Relaxed structures from a DFT study of the reaction H(g) + H* → H2(g) (abstraction by a radical) at a surface Si atom on H-covered Si(001)-2×1, strained by +1.5% in its plane

They can include metastable forms and reference structures, such as a clean host or a free molecule. Learned potentials proposed many of the starting structures, and made any amorphous part.

A slab (H48Si112), relaxed in r2SCAN+rVV10 with the first 64 atoms held:
160
Lattice="15.6054 0 0 0 15.6054 0 0 0 25" pbc="T T F"
H 1.951 0.807 6
H 5.852 0.807 6
H 9.753 0.807 6
H 13.655 0.807 6
H 1.951 3.094 6
H 5.852 3.094 6
H 9.753 3.094 6
H 13.655 3.094 6
H 1.951 4.708 6
H 5.852 4.708 6
H 9.753 4.708 6
H 13.655 4.708 6
H 1.951 6.996 6
H 5.852 6.996 6
H 9.753 6.996 6
H 13.655 6.996 6
H 1.951 8.61 6
H 5.852 8.61 6
H 9.753 8.61 6
H 13.655 8.61 6
H 1.951 10.897 6
H 5.852 10.897 6
H 9.753 10.897 6
H 13.655 10.897 6
H 1.951 12.511 6
H 5.852 12.511 6
H 9.753 12.511 6
H 13.655 12.511 6
H 1.951 14.798 6
H 5.852 14.798 6
H 9.753 14.798 6
H 13.655 14.798 6
Si 1.951 1.951 6.955
Si 5.852 1.951 6.955
Si 9.753 1.951 6.955
Si 13.655 1.951 6.955
Si 1.951 5.852 6.955
Si 5.852 5.852 6.955
Si 9.753 5.852 6.955
Si 13.655 5.852 6.955
Si 1.951 9.753 6.955
Si 5.852 9.753 6.955
Si 9.753 9.753 6.955
Si 13.655 9.753 6.955
Si 1.951 13.655 6.955
Si 5.852 13.655 6.955
Si 9.753 13.655 6.955
Si 13.655 13.655 6.955
Si 0 1.951 8.3
Si 3.901 1.951 8.3
Si 7.803 1.951 8.3
Si 11.704 1.951 8.3
Si 0 5.852 8.3
Si 3.901 5.852 8.3
Si 7.803 5.852 8.3
Si 11.704 5.852 8.3
Si 0 9.753 8.3
Si 3.901 9.753 8.3
Si 7.803 9.753 8.3
Si 11.704 9.753 8.3
Si 0 13.655 8.3
Si 3.901 13.655 8.3
Si 7.803 13.655 8.3
Si 11.704 13.655 8.3
Si 3.934 0 9.642
Si 7.77 0 9.642
Si 11.737 0 9.642
Si 15.572 0 9.642
Si 3.934 3.901 9.642
Si 7.77 3.901 9.642
Si 11.737 3.901 9.642
Si 15.572 3.901 9.642
Si 3.934 7.803 9.642
Si 7.77 7.803 9.642
Si 11.737 7.803 9.642
Si 15.572 7.803 9.642
Si 3.934 11.704 9.642
Si 7.77 11.704 9.642
Si 11.737 11.704 9.642
Si 15.572 11.704 9.642
Si 1.951 0 10.896
Si 9.753 0 10.896
Si 1.951 3.901 10.896
Si 9.753 3.901 10.896
Si 1.951 7.803 10.896
Si 9.753 7.803 10.896
Si 1.95 11.704 10.896
Si 9.753 11.704 10.896
Si 5.852 0 11.074
Si 13.655 0 11.074
Si 5.852 3.901 11.074
Si 13.655 3.901 11.074
Si 5.852 7.803 11.074
Si 13.655 7.803 11.074
Si 5.852 11.704 11.074
Si 13.655 11.704 11.074
Si 1.951 1.951 12.193
Si 9.753 1.951 12.193
Si 1.95 5.852 12.193
Si 9.753 5.852 12.193
Si 1.951 9.753 12.193
Si 9.753 9.753 12.193
Si 1.951 13.655 12.193
Si 9.753 13.655 12.193
Si 5.852 1.951 12.464
Si 13.655 1.951 12.464
Si 5.852 5.852 12.464
Si 13.654 5.852 12.464
Si 5.852 9.753 12.464
Si 13.655 9.753 12.464
Si 5.852 13.655 12.464
Si 13.654 13.655 12.464
Si 0.119 1.951 13.681
Si 3.782 1.951 13.681
Si 7.922 1.951 13.681
Si 11.584 1.951 13.681
Si 0.119 5.852 13.681
Si 3.782 5.852 13.681
Si 7.922 5.852 13.681
Si 11.584 5.852 13.681
Si 0.119 9.753 13.681
Si 3.782 9.754 13.681
Si 7.922 9.753 13.681
Si 11.584 9.753 13.682
Si 0.119 13.655 13.681
Si 3.782 13.655 13.681
Si 7.922 13.655 13.681
Si 11.584 13.655 13.681
Si 0.743 0 14.878
Si 3.158 0 14.879
Si 8.546 0 14.878
Si 10.961 0 14.879
Si 0.743 3.901 14.879
Si 3.158 3.901 14.879
Si 8.546 3.902 14.879
Si 10.961 3.902 14.878
Si 0.743 7.803 14.878
Si 3.158 7.803 14.878
Si 8.546 7.803 14.878
Si 10.961 7.803 14.879
Si 0.743 11.704 14.878
Si 3.158 11.704 14.879
Si 8.546 11.704 14.878
Si 10.96 11.704 14.879
H 0.229 0 16.281
H 3.672 0.001 16.281
H 8.032 -0.001 16.281
H 11.474 0 16.281
H 0.229 3.901 16.281
H 3.672 3.902 16.281
H 8.033 3.901 16.281
H 11.475 3.902 16.281
H 0.23 7.802 16.281
H 3.672 7.803 16.281
H 8.032 7.802 16.281
H 11.474 7.802 16.281
H 0.229 11.703 16.281
H 3.673 11.704 16.281
H 8.032 11.704 16.28
H 11.474 11.704 16.281

A slab (H47Si112, net moment 1 μB), relaxed in r2SCAN+rVV10 with the first 64 atoms held:
159
Lattice="15.6054 0 0 0 15.6054 0 0 0 25" pbc="T T F"
H 1.951 0.807 6
H 5.852 0.807 6
H 9.753 0.807 6
H 13.655 0.807 6
H 1.951 3.094 6
H 5.852 3.094 6
H 9.753 3.094 6
H 13.655 3.094 6
H 1.951 4.708 6
H 5.852 4.708 6
H 9.753 4.708 6
H 13.655 4.708 6
H 1.951 6.996 6
H 5.852 6.996 6
H 9.753 6.996 6
H 13.655 6.996 6
H 1.951 8.61 6
H 5.852 8.61 6
H 9.753 8.61 6
H 13.655 8.61 6
H 1.951 10.897 6
H 5.852 10.897 6
H 9.753 10.897 6
H 13.655 10.897 6
H 1.951 12.511 6
H 5.852 12.511 6
H 9.753 12.511 6
H 13.655 12.511 6
H 1.951 14.798 6
H 5.852 14.798 6
H 9.753 14.798 6
H 13.655 14.798 6
Si 1.951 1.951 6.955
Si 5.852 1.951 6.955
Si 9.753 1.951 6.955
Si 13.655 1.951 6.955
Si 1.951 5.852 6.955
Si 5.852 5.852 6.955
Si 9.753 5.852 6.955
Si 13.655 5.852 6.955
Si 1.951 9.753 6.955
Si 5.852 9.753 6.955
Si 9.753 9.753 6.955
Si 13.655 9.753 6.955
Si 1.951 13.655 6.955
Si 5.852 13.655 6.955
Si 9.753 13.655 6.955
Si 13.655 13.655 6.955
Si 0 1.951 8.3
Si 3.901 1.951 8.3
Si 7.803 1.951 8.3
Si 11.704 1.951 8.3
Si 0 5.852 8.3
Si 3.901 5.852 8.3
Si 7.803 5.852 8.3
Si 11.704 5.852 8.3
Si 0 9.753 8.3
Si 3.901 9.753 8.3
Si 7.803 9.753 8.3
Si 11.704 9.753 8.3
Si 0 13.655 8.3
Si 3.901 13.655 8.3
Si 7.803 13.655 8.3
Si 11.704 13.655 8.3
Si 3.934 0 9.642
Si 7.77 0 9.642
Si 11.738 0 9.642
Si 15.572 0 9.642
Si 3.934 3.901 9.642
Si 7.771 3.902 9.643
Si 11.738 3.901 9.642
Si 15.573 3.901 9.642
Si 3.934 7.803 9.642
Si 7.77 7.803 9.643
Si 11.735 7.803 9.644
Si 15.571 7.803 9.642
Si 3.934 11.704 9.642
Si 7.771 11.704 9.643
Si 11.738 11.704 9.642
Si 15.573 11.705 9.641
Si 1.951 0 10.896
Si 9.754 0 10.895
Si 1.951 3.901 10.896
Si 9.754 3.9 10.898
Si 1.95 7.803 10.896
Si 9.751 7.803 10.901
Si 1.95 11.704 10.896
Si 9.754 11.706 10.898
Si 5.852 0 11.073
Si 13.655 0 11.073
Si 5.852 3.9 11.073
Si 13.656 3.9 11.072
Si 5.851 7.803 11.073
Si 13.654 7.803 11.075
Si 5.852 11.706 11.073
Si 13.656 11.705 11.072
Si 9.754 1.949 12.193
Si 1.951 1.95 12.193
Si 1.949 5.852 12.193
Si 9.755 5.854 12.198
Si 1.95 9.754 12.193
Si 9.755 9.752 12.198
Si 1.951 13.655 12.194
Si 9.754 13.656 12.193
Si 5.851 1.95 12.464
Si 13.655 1.95 12.464
Si 13.656 5.85 12.463
Si 5.846 5.851 12.461
Si 5.846 9.754 12.461
Si 13.656 9.756 12.463
Si 5.851 13.656 12.464
Si 13.655 13.655 12.464
Si 7.922 1.948 13.68
Si 11.585 1.95 13.681
Si 0.119 1.95 13.682
Si 3.782 1.95 13.682
Si 7.911 5.843 13.68
Si 11.59 5.847 13.683
Si 0.119 5.851 13.682
Si 3.779 5.852 13.682
Si 0.119 9.754 13.682
Si 3.779 9.754 13.682
Si 7.911 9.763 13.68
Si 11.59 9.758 13.683
Si 0.119 13.655 13.682
Si 3.782 13.655 13.682
Si 7.922 13.657 13.68
Si 11.585 13.656 13.681
Si 8.57 7.803 14.81
Si 0.743 0 14.879
Si 3.158 0 14.879
Si 8.547 0 14.879
Si 10.961 0 14.879
Si 0.743 3.901 14.879
Si 3.158 3.901 14.879
Si 8.546 3.896 14.879
Si 10.961 3.899 14.88
Si 0.742 7.803 14.878
Si 3.157 7.803 14.879
Si 10.971 7.803 14.874
Si 0.743 11.704 14.879
Si 3.158 11.705 14.88
Si 8.546 11.71 14.879
Si 10.961 11.707 14.88
H 0.229 0 16.281
H 3.672 0 16.281
H 8.032 -0.001 16.281
H 11.475 0.001 16.281
H 0.229 3.901 16.281
H 3.672 3.902 16.281
H 8.032 3.896 16.281
H 11.473 3.898 16.282
H 0.229 7.802 16.28
H 3.67 7.803 16.281
H 11.475 7.803 16.279
H 0.229 11.704 16.281
H 3.673 11.704 16.282
H 8.031 11.709 16.281
H 11.473 11.708 16.283
